Relaxed surfaces of Hf3GeO8 (I-42m)

Miller indices refer to the conventional cell with roughly a = 5.0 Å, c = 10.4 Å. A slab's termination, or an adsorbate's site, needn't be the most stable one. Unless it was free, the lattice is the bulk crystal's, which may come from another functional.

A (110) slab (6 Ge, 18 Hf and 48 O atoms), relaxed in r2SCAN:
72
Lattice="7.0486 0 0 0 10.4413 0 0 0 25.5729" pbc="T T F"
O 2.034 9.168 7.567
O 5.015 9.168 7.567
O 1.418 1.471 7.656
O 5.631 1.471 7.656
Hf 0 0.192 7.931
Ge 3.524 9.854 8.217
O 3.524 3.416 8.748
O 0 6.355 8.719
Hf 1.634 7.609 9.026
Hf 5.414 7.609 9.026
O 0 8.864 9.106
O 3.524 0.833 9.231
O 3.524 6.355 9.155
Hf 1.83 2.569 9.284
Hf 5.219 2.569 9.284
O 0 3.602 9.326
O 3.524 8.797 9.708
O 0 0.99 9.805
O 2.001 4.452 10.684
O 5.047 4.452 10.684
Hf 0 5.205 10.739
Ge 3.524 5.351 10.665
O 1.378 6.998 10.856
O 5.67 6.998 10.856
O 2.163 1.762 11.154
O 4.885 1.762 11.154
Ge 0 0.079 11.317
Hf 3.524 0.086 11.314
O 1.524 9.647 11.365
O 5.525 9.647 11.365
O 0 3.574 12.197
O 3.524 6.208 12.268
O 3.524 8.818 12.571
Hf 1.723 7.883 12.661
Hf 5.325 7.883 12.661
O 0 1.036 12.791
O 0 6.256 12.782
Hf 1.723 2.663 12.911
Hf 5.325 2.663 12.911
O 3.524 3.597 13.002
O 3.524 0.987 13.305
O 0 8.794 13.376
O 1.524 4.426 14.208
O 5.525 4.426 14.208
Ge 0 5.299 14.256
Hf 3.524 5.307 14.259
O 2.163 6.983 14.419
O 4.885 6.983 14.419
O 1.378 1.777 14.717
O 5.67 1.777 14.717
Hf 0 10.426 14.833
Ge 3.524 0.131 14.908
O 2.001 9.673 14.889
O 5.047 9.673 14.889
O 0 6.211 15.768
O 3.524 3.576 15.865
O 0 8.823 16.247
O 3.524 6.054 16.341
Hf 1.83 7.79 16.289
Hf 5.219 7.79 16.289
O 3.524 1.135 16.417
Hf 1.634 2.389 16.547
Hf 5.414 2.389 16.547
O 0 3.643 16.467
O 3.524 8.636 16.825
O 0 1.134 16.854
Ge 3.524 4.633 17.356
Hf 0 5.413 17.642
O 1.418 6.691 17.917
O 5.631 6.691 17.917
O 2.034 3.947 18.006
O 5.015 3.947 18.006
